Relaxed surfaces of Mg2VF6 (P42/mnm)

Miller indices refer to the conventional cell with roughly a = 4.8 Å, c = 9.5 Å. A slab's termination, or an adsorbate's site, needn't be the most stable one. Unless it was free, the lattice is the bulk crystal's, which may come from another functional.

A (110) slab (36 F, 12 Mg and 6 V atoms, net moment 18 μB), relaxed in r2SCAN:
54
Lattice="6.6273 0 0 0 9.3149 0 0 0 23.8387" pbc="T T F"
F 0 0 7.347
F 0 3.082 7.34
F 0 6.233 7.34
Mg 0 1.546 8.471
F 2.052 1.632 8.497
F 4.575 1.632 8.497
F 2.103 4.657 8.529
F 4.524 4.657 8.529
F 2.052 7.683 8.497
F 4.575 7.683 8.497
Mg 0 7.769 8.471
V 3.314 0 8.588
V 0 4.657 8.576
Mg 3.314 3.118 8.713
Mg 3.314 6.196 8.713
F 0 0 9.847
F 0 2.993 9.939
F 0 6.322 9.939
F 3.314 0 10.629
F 3.314 3.037 10.623
F 3.314 6.278 10.623
V 0 0 11.919
Mg 3.314 1.531 11.919
F 1.348 1.598 11.919
F 5.279 1.598 11.919
Mg 0 3.088 11.919
F 1.26 4.657 11.919
V 3.314 4.657 11.919
F 5.368 4.657 11.919
Mg 0 6.227 11.919
F 1.348 7.717 11.919
F 5.279 7.717 11.919
Mg 3.314 7.784 11.919
F 3.314 0 13.209
F 3.314 3.037 13.216
F 3.314 6.278 13.216
F 0 2.993 13.899
F 0 6.322 13.899
F 0 0 13.991
Mg 3.314 3.118 15.125
Mg 3.314 6.196 15.125
V 3.314 0 15.251
F 2.052 1.632 15.342
F 4.575 1.632 15.342
V 0 4.657 15.263
F 2.103 4.657 15.31
F 4.524 4.657 15.31
F 2.052 7.683 15.342
F 4.575 7.683 15.342
Mg 0 1.546 15.368
Mg 0 7.769 15.368
F 0 0 16.492
F 0 3.082 16.498
F 0 6.233 16.498

A (110) slab with CO added as an adsorbate (1 C, 36 F, 12 Mg, 1 O and 6 V atoms, net moment 18 μB), relaxed in r2SCAN with the first 33 atoms held:
56
Lattice="6.6273 0 0 0 9.3149 0 0 0 23.8387" pbc="T T F"
F 0 0 6.097
F 0 3.082 6.09
F 0 6.233 6.09
Mg 0 1.546 7.221
F 2.052 1.632 7.247
F 4.575 1.632 7.247
F 2.052 7.683 7.247
F 4.575 7.683 7.247
Mg 0 7.769 7.221
V 3.314 0 7.338
V 0 4.657 7.326
F 2.103 4.657 7.279
F 4.524 4.657 7.279
Mg 3.314 3.118 7.463
Mg 3.314 6.196 7.463
F 0 0 8.597
F 0 2.993 8.689
F 0 6.322 8.689
F 3.314 0 9.379
F 3.314 3.037 9.373
F 3.314 6.278 9.373
V 0 0 10.669
Mg 3.314 1.531 10.669
F 1.348 1.598 10.669
F 5.279 1.598 10.669
Mg 0 3.088 10.669
F 1.26 4.657 10.669
V 3.314 4.657 10.669
F 5.368 4.657 10.669
Mg 0 6.227 10.669
F 1.348 7.717 10.669
F 5.279 7.717 10.669
Mg 3.314 7.784 10.669
F 3.314 0 12.004
F 3.314 3.043 11.954
F 3.314 6.271 11.954
F -0.001 3.003 12.646
F 6.626 6.312 12.646
F 6.626 0 12.733
Mg 3.313 3.116 13.855
Mg 3.314 6.198 13.855
F 2.05 1.624 14.026
F 4.576 1.623 14.03
V 0 4.658 14.013
F 2.05 7.69 14.025
F 4.576 7.691 14.029
V 3.312 -0.001 14.108
Mg 0 1.542 14.094
F 2.104 4.657 14.056
F 4.523 4.657 14.058
Mg 0 7.773 14.093
F 0.003 0 15.231
F 0.001 3.069 15.238
F 0.001 6.246 15.238
C 3.306 9.313 16.164
O 3.301 9.312 17.296

A (110) slab (36 F, 12 Mg and 6 V atoms, net moment 18 μB), relaxed in RPBE:
54
Lattice="6.8412 0 0 0 9.5618 0 0 0 24.1145" pbc="T T F"
F 0 3.184 7.348
F 0 6.378 7.348
F 0 0 7.352
Mg 0 1.587 8.483
F 2.133 1.684 8.498
F 4.708 1.684 8.498
F 2.177 4.781 8.54
F 4.665 4.781 8.54
F 2.133 7.878 8.498
F 4.708 7.878 8.498
Mg 0 7.975 8.483
V 3.421 0 8.603
V 0 4.781 8.575
Mg 3.421 3.197 8.764
Mg 3.421 6.365 8.764
F 0 0 9.926
F 0 3.109 9.997
F 0 6.452 9.997
F 3.421 0 10.736
F 3.421 3.127 10.727
F 3.421 6.434 10.727
V 0 0 12.057
F 1.38 1.641 12.057
Mg 3.421 1.565 12.057
F 5.461 1.641 12.057
Mg 0 3.172 12.057
F 1.307 4.781 12.057
V 3.421 4.781 12.057
F 5.534 4.781 12.057
Mg 0 6.39 12.057
F 1.38 7.92 12.057
F 5.461 7.92 12.057
Mg 3.421 7.997 12.057
F 3.421 0 13.379
F 3.421 3.127 13.387
F 3.421 6.434 13.387
F 0 3.109 14.118
F 0 6.452 14.118
F 0 0 14.188
Mg 3.421 3.197 15.351
Mg 3.421 6.365 15.351
V 3.421 0 15.512
V 0 4.781 15.54
Mg 0 1.587 15.631
F 2.133 1.684 15.617
F 4.708 1.684 15.617
F 2.177 4.781 15.575
F 4.665 4.781 15.575
F 2.133 7.878 15.617
F 4.708 7.878 15.617
Mg 0 7.975 15.631
F 0 0 16.762
F 0 3.184 16.767
F 0 6.378 16.767

A (110) slab with H added as an adsorbate (36 F, 1 H, 12 Mg and 6 V atoms, net moment 17 μB), relaxed in RPBE with the first 36 atoms held:
55
Lattice="6.8412 0 0 0 9.5618 0 0 0 24.1145" pbc="T T F"
F 0 0 6.102
F 0 3.184 6.098
F 0 6.378 6.098
Mg 0 1.587 7.233
F 2.133 1.684 7.248
F 4.708 1.684 7.248
F 2.133 7.878 7.248
F 4.708 7.878 7.248
Mg 0 7.975 7.233
V 0 4.781 7.325
F 2.177 4.781 7.29
F 4.665 4.781 7.29
V 3.421 0 7.353
Mg 3.421 3.197 7.514
Mg 3.421 6.365 7.514
F 0 0 8.676
F 0 3.109 8.747
F 0 6.452 8.747
F 3.421 0 9.486
F 3.421 3.127 9.477
F 3.421 6.434 9.477
V 0 0 10.807
F 1.38 1.641 10.807
Mg 3.421 1.565 10.807
F 5.461 1.641 10.807
Mg 0 3.172 10.807
F 1.307 4.781 10.807
V 3.421 4.781 10.807
F 5.534 4.781 10.807
Mg 0 6.39 10.807
F 1.38 7.92 10.807
F 5.461 7.92 10.807
Mg 3.421 7.997 10.807
F 3.421 0 12.129
F 3.421 3.127 12.137
F 3.421 6.434 12.137
F 6.837 0.001 12.904
F 6.839 3.161 12.859
F -0.001 6.402 12.859
Mg 3.418 3.175 14.11
Mg 3.42 6.389 14.11
F 2.113 1.681 14.32
F 4.718 1.674 14.317
F 2.165 4.783 14.306
F 4.671 4.781 14.307
V 6.839 4.782 14.279
F 2.117 7.888 14.319
F 4.723 7.883 14.318
Mg 6.838 1.576 14.388
Mg 6.836 7.987 14.388
V 3.413 0.001 14.482
F 0.002 0 15.484
F 6.834 3.224 15.482
F 6.84 6.339 15.482
H 3.435 0.002 16.155

A (110) slab with H added as an adsorbate (36 F, 1 H, 12 Mg and 6 V atoms, net moment 17 μB), relaxed in RPBE with the first 36 atoms held:
55
Lattice="6.8412 0 0 0 9.5618 0 0 0 24.1145" pbc="T T F"
F 0 0 6.102
F 0 3.184 6.098
F 0 6.378 6.098
Mg 0 1.587 7.233
F 2.133 1.684 7.248
F 4.708 1.684 7.248
F 2.133 7.878 7.248
F 4.708 7.878 7.248
Mg 0 7.975 7.233
V 0 4.781 7.325
F 2.177 4.781 7.29
F 4.665 4.781 7.29
V 3.421 0 7.353
Mg 3.421 3.197 7.514
Mg 3.421 6.365 7.514
F 0 0 8.676
F 0 3.109 8.747
F 0 6.452 8.747
F 3.421 0 9.486
F 3.421 3.127 9.477
F 3.421 6.434 9.477
V 0 0 10.807
F 1.38 1.641 10.807
Mg 3.421 1.565 10.807
F 5.461 1.641 10.807
Mg 0 3.172 10.807
F 1.307 4.781 10.807
V 3.421 4.781 10.807
F 5.534 4.781 10.807
Mg 0 6.39 10.807
F 1.38 7.92 10.807
F 5.461 7.92 10.807
Mg 3.421 7.997 10.807
F 3.421 0 12.129
F 3.421 3.127 12.137
F 3.421 6.434 12.137
F 6.796 0.255 12.819
F 6.771 6.163 12.807
F 6.767 3.231 12.881
F 2.015 7.765 14.049
Mg 3.354 3.133 14.109
Mg 3.451 6.333 14.071
Mg 6.719 1.596 14.321
F 2.019 1.661 14.29
F 2.152 4.76 14.322
V 6.83 4.829 14.295
F 4.586 1.629 14.449
F 4.664 4.743 14.354
V 3.25 9.453 14.449
F 4.503 7.858 14.608
F 6.805 3.248 15.471
Mg 0.758 8.157 15.509
F 6.636 0.182 15.67
F 0.175 6.326 15.676
H 2.47 9.098 16.047

A (110) slab with H added as an adsorbate (36 F, 1 H, 12 Mg and 6 V atoms, net moment 17 μB), relaxed in RPBE with the first 36 atoms held:
55
Lattice="6.8412 0 0 0 9.5618 0 0 0 24.1145" pbc="T T F"
F 0 0 6.102
F 0 3.184 6.098
F 0 6.378 6.098
Mg 0 1.587 7.233
F 2.133 1.684 7.248
F 4.708 1.684 7.248
F 2.133 7.878 7.248
F 4.708 7.878 7.248
Mg 0 7.975 7.233
V 0 4.781 7.325
F 2.177 4.781 7.29
F 4.665 4.781 7.29
V 3.421 0 7.353
Mg 3.421 3.197 7.514
Mg 3.421 6.365 7.514
F 0 0 8.676
F 0 3.109 8.747
F 0 6.452 8.747
F 3.421 0 9.486
F 3.421 3.127 9.477
F 3.421 6.434 9.477
V 0 0 10.807
F 1.38 1.641 10.807
Mg 3.421 1.565 10.807
F 5.461 1.641 10.807
Mg 0 3.172 10.807
F 1.307 4.781 10.807
V 3.421 4.781 10.807
F 5.534 4.781 10.807
Mg 0 6.39 10.807
F 1.38 7.92 10.807
F 5.461 7.92 10.807
Mg 3.421 7.997 10.807
F 3.421 0 12.129
F 3.421 3.127 12.137
F 3.421 6.434 12.137
F 0.006 2.936 12.801
F 0.006 6.626 12.802
F 0.024 0 12.867
Mg 3.489 3.201 14.102
Mg 3.489 6.36 14.101
V 3.402 0 14.236
Mg 0.002 1.597 14.245
Mg 0.002 7.964 14.245
F 4.711 1.638 14.348
F 4.711 7.924 14.348
F 2.16 1.714 14.399
F 2.16 7.848 14.398
F 2.086 4.781 14.483
F 4.563 4.781 14.492
F 0.044 0 15.39
F 6.764 3.012 15.713
F 6.765 6.55 15.714
V 0.577 4.781 15.779
H 1.506 4.78 17.155

A (110) slab with H added as an adsorbate (36 F, 1 H, 12 Mg and 6 V atoms, net moment 17 μB), relaxed in r2SCAN with the first 33 atoms held:
55
Lattice="6.6273 0 0 0 9.3149 0 0 0 23.8387" pbc="T T F"
F 0 0 6.097
F 0 3.082 6.09
F 0 6.233 6.09
Mg 0 1.546 7.221
F 2.052 1.632 7.247
F 4.575 1.632 7.247
F 2.052 7.683 7.247
F 4.575 7.683 7.247
Mg 0 7.769 7.221
V 3.314 0 7.338
V 0 4.657 7.326
F 2.103 4.657 7.279
F 4.524 4.657 7.279
Mg 3.314 3.118 7.463
Mg 3.314 6.196 7.463
F 0 0 8.597
F 0 2.993 8.689
F 0 6.322 8.689
F 3.314 0 9.379
F 3.314 3.037 9.373
F 3.314 6.278 9.373
V 0 0 10.669
Mg 3.314 1.531 10.669
F 1.348 1.598 10.669
F 5.279 1.598 10.669
Mg 0 3.088 10.669
F 1.26 4.657 10.669
V 3.314 4.657 10.669
F 5.368 4.657 10.669
Mg 0 6.227 10.669
F 1.348 7.717 10.669
F 5.279 7.717 10.669
Mg 3.314 7.784 10.669
F 3.314 0 11.95
F 3.316 3.007 11.965
F 3.315 6.308 11.965
F 0.001 2.994 12.622
F 0.001 6.321 12.622
F 0 0 12.728
F 1.904 4.658 13.452
F 4.73 4.658 13.456
V 0.003 4.658 13.848
V 3.316 0 14.001
Mg 3.316 3.23 13.989
Mg 3.315 6.085 13.989
Mg 0.002 1.541 14.11
F 2.046 1.649 14.103
F 4.586 1.649 14.106
F 2.046 7.666 14.102
F 4.586 7.666 14.105
Mg 0.002 7.774 14.11
F 0.004 3.228 15.108
F 0.004 6.087 15.108
F 0.005 0 15.237
H 3.313 4.658 15.35

A (110) slab with H added as an adsorbate (36 F, 1 H, 12 Mg and 6 V atoms, net moment 17 μB), relaxed in r2SCAN with the first 33 atoms held:
55
Lattice="6.6273 0 0 0 9.3149 0 0 0 23.8387" pbc="T T F"
F 0 0 6.097
F 0 3.082 6.09
F 0 6.233 6.09
Mg 0 1.546 7.221
F 2.052 1.632 7.247
F 4.575 1.632 7.247
F 2.052 7.683 7.247
F 4.575 7.683 7.247
Mg 0 7.769 7.221
V 3.314 0 7.338
V 0 4.657 7.326
F 2.103 4.657 7.279
F 4.524 4.657 7.279
Mg 3.314 3.118 7.463
Mg 3.314 6.196 7.463
F 0 0 8.597
F 0 2.993 8.689
F 0 6.322 8.689
F 3.314 0 9.379
F 3.314 3.037 9.373
F 3.314 6.278 9.373
V 0 0 10.669
Mg 3.314 1.531 10.669
F 1.348 1.598 10.669
F 5.279 1.598 10.669
Mg 0 3.088 10.669
F 1.26 4.657 10.669
V 3.314 4.657 10.669
F 5.368 4.657 10.669
Mg 0 6.227 10.669
F 1.348 7.717 10.669
F 5.279 7.717 10.669
Mg 3.314 7.784 10.669
F 3.313 0 11.936
F 3.317 3.053 11.959
F 3.311 6.261 11.959
F 0.001 0.001 12.722
F 6.62 3.065 12.651
F 0.009 6.251 12.651
Mg 3.312 3.094 13.88
Mg 3.317 6.222 13.88
F 2.029 1.641 14.015
F 4.581 1.607 14.011
V 0.001 4.658 14.012
F 2.093 4.66 14.048
F 4.536 4.656 14.046
F 2.048 7.708 14.009
F 4.6 7.675 14.013
V 3.315 0 14.145
Mg 0.004 1.528 14.125
Mg 6.625 7.788 14.125
F 0 0 15.23
F 6.609 3.126 15.206
F 0.021 6.19 15.206
H 3.314 9.311 15.81

A (110) slab (36 F, 12 Mg and 6 V atoms, net moment 18 μB), relaxed in HSE06+D4 with the first 33 atoms held:
54
Lattice="6.6273 0 0 0 9.3149 0 0 0 23.8387" pbc="T T F"
F 0 0 6.097
F 0 3.082 6.09
F 0 6.233 6.09
Mg 0 1.546 7.221
F 2.052 1.632 7.247
F 4.575 1.632 7.247
F 2.052 7.683 7.247
F 4.575 7.683 7.247
Mg 0 7.769 7.221
V 3.314 0 7.338
V 0 4.657 7.326
F 2.103 4.657 7.279
F 4.524 4.657 7.279
Mg 3.314 3.118 7.463
Mg 3.314 6.196 7.463
F 0 0 8.597
F 0 2.993 8.689
F 0 6.322 8.689
F 3.314 0 9.379
F 3.314 3.037 9.373
F 3.314 6.278 9.373
V 0 0 10.669
Mg 3.314 1.531 10.669
F 1.348 1.598 10.669
F 5.279 1.598 10.669
Mg 0 3.088 10.669
F 1.26 4.657 10.669
V 3.314 4.657 10.669
F 5.368 4.657 10.669
Mg 0 6.227 10.669
F 1.348 7.717 10.669
F 5.279 7.717 10.669
Mg 3.314 7.784 10.669
F 3.314 0 11.956
F 3.314 3.039 11.963
F 3.314 6.276 11.963
F 0 2.999 12.65
F 0 6.316 12.65
F 0 0 12.741
Mg 3.314 3.117 13.872
Mg 3.314 6.197 13.872
V 3.314 0 13.997
V 0 4.657 14.019
Mg 0 1.547 14.117
F 2.055 1.631 14.093
F 4.572 1.631 14.093
F 2.108 4.657 14.059
F 4.52 4.657 14.059
F 2.055 7.684 14.093
F 4.572 7.684 14.093
Mg 0 7.768 14.117
F 0 0 15.238
F 0 3.078 15.249
F 0 6.237 15.249

A (110) slab with H added as an adsorbate (36 F, 1 H, 12 Mg and 6 V atoms, net moment 17 μB), relaxed in HSE06+D4 with the first 33 atoms held:
55
Lattice="6.6273 0 0 0 9.3149 0 0 0 23.8387" pbc="T T F"
F 0 0 6.097
F 0 3.082 6.09
F 0 6.233 6.09
Mg 0 1.546 7.221
F 2.052 1.632 7.247
F 4.575 1.632 7.247
F 2.052 7.683 7.247
F 4.575 7.683 7.247
Mg 0 7.769 7.221
V 3.314 0 7.338
V 0 4.657 7.326
F 2.103 4.657 7.279
F 4.524 4.657 7.279
Mg 3.314 3.118 7.463
Mg 3.314 6.196 7.463
F 0 0 8.597
F 0 2.993 8.689
F 0 6.322 8.689
F 3.314 0 9.379
F 3.314 3.037 9.373
F 3.314 6.278 9.373
V 0 0 10.669
Mg 3.314 1.531 10.669
F 1.348 1.598 10.669
F 5.279 1.598 10.669
Mg 0 3.088 10.669
F 1.26 4.657 10.669
V 3.314 4.657 10.669
F 5.368 4.657 10.669
Mg 0 6.227 10.669
F 1.348 7.717 10.669
F 5.279 7.717 10.669
Mg 3.314 7.784 10.669
F 3.313 0 11.964
F 3.319 3.044 11.968
F 3.31 6.27 11.968
F 6.612 2.995 12.648
F 0.012 6.32 12.648
F 6.626 0 12.73
Mg 3.308 3.111 13.875
Mg 3.318 6.204 13.876
F 4.533 1.536 14.028
F 2.06 1.603 14.036
V 6.626 4.657 14.013
F 4.567 7.711 14.038
F 2.095 7.779 14.025
V 3.313 0 14.125
Mg 0.013 1.531 14.11
F 2.108 4.661 14.054
F 4.517 4.653 14.065
Mg 6.613 7.784 14.11
F 0 0 15.217
F 6.585 3.063 15.219
F 0.047 6.252 15.22
H 3.315 9.313 15.758

A (110) slab (48 F, 16 Mg and 8 V atoms, net moment 24 μB), relaxed in r2SCAN+U:
72
Lattice="6.6353 0 0 0 9.3213 0 0 0 27.1728" pbc="T T F"
F 0 0 7.313
F 0 3.076 7.3
F 0 6.246 7.3
Mg 0 1.548 8.431
Mg 0 7.773 8.431
F 2.052 1.64 8.517
F 4.583 1.64 8.517
V 0 4.661 8.535
F 2.052 7.681 8.517
F 4.583 7.681 8.517
V 3.318 0 8.622
F 2.108 4.661 8.551
F 4.527 4.661 8.551
Mg 3.318 3.121 8.766
Mg 3.318 6.2 8.766
F 0 0 9.806
F 0 3 9.904
F 0 6.321 9.904
F 3.318 0 10.668
F 3.318 3.052 10.68
F 3.318 6.269 10.68
V 0 0 11.864
F 1.34 1.608 11.915
F 5.295 1.608 11.915
Mg 0 3.097 11.86
F 1.253 4.661 11.924
F 5.382 4.661 11.924
Mg 0 6.225 11.86
F 1.34 7.714 11.915
F 5.295 7.714 11.915
Mg 3.318 1.543 11.988
V 3.318 4.661 12.023
Mg 3.318 7.778 11.988
F 3.318 0 13.217
F 3.318 3.028 13.314
F 3.318 6.294 13.314
F 0 3.028 13.859
F 0 6.294 13.859
F 0 0 13.956
Mg 0 1.543 15.185
V 0 4.661 15.15
F 2.065 4.661 15.249
F 4.571 4.661 15.249
Mg 0 7.778 15.185
V 3.318 0 15.309
F 1.977 1.608 15.258
F 4.658 1.608 15.258
Mg 3.318 3.097 15.313
Mg 3.318 6.225 15.313
F 1.977 7.714 15.258
F 4.658 7.714 15.258
F 0 0 16.505
F 0 3.052 16.493
F 0 6.269 16.493
F 3.318 3 17.269
F 3.318 6.321 17.269
F 3.318 0 17.367
Mg 0 3.121 18.406
Mg 0 6.2 18.406
V 0 0 18.551
F 1.209 4.661 18.621
V 3.318 4.661 18.638
F 5.426 4.661 18.621
Mg 3.318 1.548 18.742
F 1.266 1.64 18.656
F 5.37 1.64 18.656
F 1.266 7.681 18.656
F 5.37 7.681 18.656
Mg 3.318 7.773 18.742
F 3.318 0 19.86
F 3.318 3.076 19.872
F 3.318 6.246 19.872

A (100) slab (36 F, 12 Mg and 6 V atoms, net moment 18 μB), relaxed in r2SCAN+U:
54
Lattice="4.6919 0 0 0 9.3213 0 0 0 28.1705" pbc="T T F"
F 0.717 1.615 7.24
F 0.717 7.706 7.24
F 0.786 4.661 7.293
V 4.665 0 8.185
Mg 0.134 3.133 8.229
Mg 0.134 6.189 8.229
F 3.758 4.661 9.04
F 3.685 1.673 9.081
F 3.685 7.648 9.081
F 1.415 0 9.676
F 1.408 3.057 9.687
F 1.408 6.264 9.687
Mg 2.365 1.551 10.55
Mg 2.365 7.77 10.55
V 2.394 4.661 10.587
F 3.28 0 11.395
F 3.343 3.031 11.49
F 3.343 6.29 11.49
F 0.99 1.612 11.989
F 0.99 7.71 11.989
F 0.938 4.661 12.058
V 0.024 0 12.903
Mg 0.032 3.105 12.915
Mg 0.032 6.217 12.915
F 3.766 1.615 13.834
F 3.817 4.661 13.784
F 3.766 7.706 13.834
F 1.42 3.046 14.337
F 1.42 6.276 14.337
F 1.471 0 14.386
Mg 2.378 1.556 15.256
V 2.37 4.661 15.267
Mg 2.378 7.765 15.256
F 3.284 0 16.113
F 3.336 3.049 16.182
F 3.336 6.272 16.182
F 0.997 1.629 16.68
F 0.997 7.692 16.68
F 0.934 4.661 16.776
V 0.048 0 17.584
Mg 0.019 3.109 17.621
Mg 0.019 6.212 17.621
F 3.754 1.603 18.484
F 3.761 4.661 18.495
F 3.754 7.718 18.484
F 1.412 0 19.13
F 1.339 2.988 19.09
F 1.339 6.334 19.09
Mg 2.48 1.528 19.942
Mg 2.48 7.793 19.942
V 2.319 4.661 19.986
F 3.132 0 20.877
F 3.063 3.046 20.931
F 3.063 6.276 20.931

A (103) slab (48 F, 16 Mg and 8 V atoms, net moment 24 μB), relaxed in r2SCAN+U:
72
Lattice="4.6919 0 0 0 16.8822 0 0 0 23.9899" pbc="T T F"
F 3.645 3.48 7.342
F 3.393 11.921 7.342
F 3.133 6.343 7.371
F 3.904 14.784 7.371
F 3.304 0.687 7.471
F 3.734 9.128 7.471
V 4.562 5.098 8.096
V 2.476 13.54 8.096
Mg 2.471 2.236 8.191
Mg 2.451 7.903 8.195
Mg 4.567 10.677 8.191
Mg 4.587 16.344 8.195
F 0.932 1.11 8.786
F 1.414 9.551 8.786
F 1.411 3.867 8.877
F 0.877 6.831 8.872
F 0.935 12.308 8.877
F 1.469 15.272 8.872
F 3.205 2.43 9.987
F 3.768 5.229 9.994
F 3.235 7.961 9.982
F 3.833 10.871 9.987
F 3.27 13.67 9.994
F 3.802 16.402 9.982
V 0.032 1.242 10.713
Mg 2.304 4.051 10.681
Mg 0.018 6.855 10.693
V 2.314 9.683 10.713
Mg 0.042 12.492 10.681
Mg 2.328 15.296 10.693
F 1.448 5.69 11.396
F 0.898 14.131 11.396
F 1.518 0.051 11.482
F 0.905 2.941 11.535
F 0.828 8.492 11.482
F 1.441 11.382 11.535
F 3.251 4.058 12.455
F 3.864 6.948 12.508
F 3.787 12.499 12.455
F 3.174 15.389 12.508
F 3.794 1.309 12.594
F 3.244 9.75 12.594
Mg 2.364 0.144 13.297
Mg 4.65 2.948 13.309
V 2.378 5.757 13.277
Mg 4.674 8.585 13.297
Mg 2.388 11.389 13.309
V 4.66 14.198 13.277
F 1.422 1.77 13.996
F 0.859 4.569 14.002
F 1.456 7.479 14.008
F 0.924 10.211 13.996
F 1.487 13.01 14.002
F 0.89 15.92 14.008
F 3.223 0.168 15.118
F 3.757 3.132 15.113
F 3.815 8.609 15.118
F 3.281 11.573 15.113
F 3.278 5.889 15.204
F 3.76 14.33 15.204
Mg 0.125 4.763 15.799
Mg 2.241 7.537 15.795
Mg 2.221 13.204 15.799
Mg 0.105 15.979 15.795
V 2.216 1.9 15.894
V 0.13 10.342 15.894
F 0.958 6.312 16.519
F 1.388 14.753 16.519
F 0.788 0.656 16.619
F 1.299 3.519 16.647
F 1.558 9.097 16.619
F 1.047 11.96 16.647

A (101) slab (36 F, 12 Mg and 6 V atoms, net moment 18 μB), relaxed in r2SCAN+U:
54
Lattice="4.6919 0 0 0 10.4356 0 0 0 26.076" pbc="T T F"
F 0.692 5.064 7.211
F 1.654 10.282 7.211
F 3.646 1.927 7.38
F 3.392 7.145 7.38
Mg 4.647 3.43 7.707
Mg 2.39 8.648 7.707
V 2.41 1.01 8.747
V 4.628 6.227 8.747
F 1.363 2.82 8.809
F 0.983 8.038 8.809
F 3.586 4.423 8.965
F 3.452 9.64 8.965
F 0.996 0.31 10.174
F 1.35 5.528 10.174
Mg 2.309 3.77 10.289
Mg 0.037 8.988 10.289
F 3.342 2.049 10.352
F 3.695 7.267 10.352
F 0.957 3.065 11.508
F 1.389 8.283 11.508
Mg 0.02 1.322 11.621
Mg 2.326 6.54 11.621
F 3.227 4.775 11.729
F 3.811 9.993 11.729
F 1.39 0.75 12.959
V 0 4.107 13.038
F 0.956 5.968 12.959
V 2.346 9.325 13.038
F 3.736 2.246 13.117
F 3.302 7.464 13.117
F 1.465 3.439 14.347
F 0.881 8.657 14.347
Mg 2.366 1.674 14.455
Mg 4.672 6.892 14.455
F 3.735 5.149 14.568
F 3.303 10.367 14.568
F 0.996 0.947 15.724
F 1.349 6.165 15.724
Mg 2.382 4.444 15.787
Mg 4.655 9.662 15.787
F 3.342 2.687 15.902
F 3.696 7.904 15.902
F 1.106 3.792 17.111
F 1.24 9.009 17.111
F 3.709 0.176 17.267
V 0.064 1.987 17.329
F 3.329 5.394 17.267
V 2.282 7.205 17.329
Mg 0.044 4.784 18.369
Mg 2.301 10.002 18.369
F 1.3 1.069 18.696
F 1.046 6.287 18.696
F 3.999 3.15 18.865
F 3.038 8.368 18.865
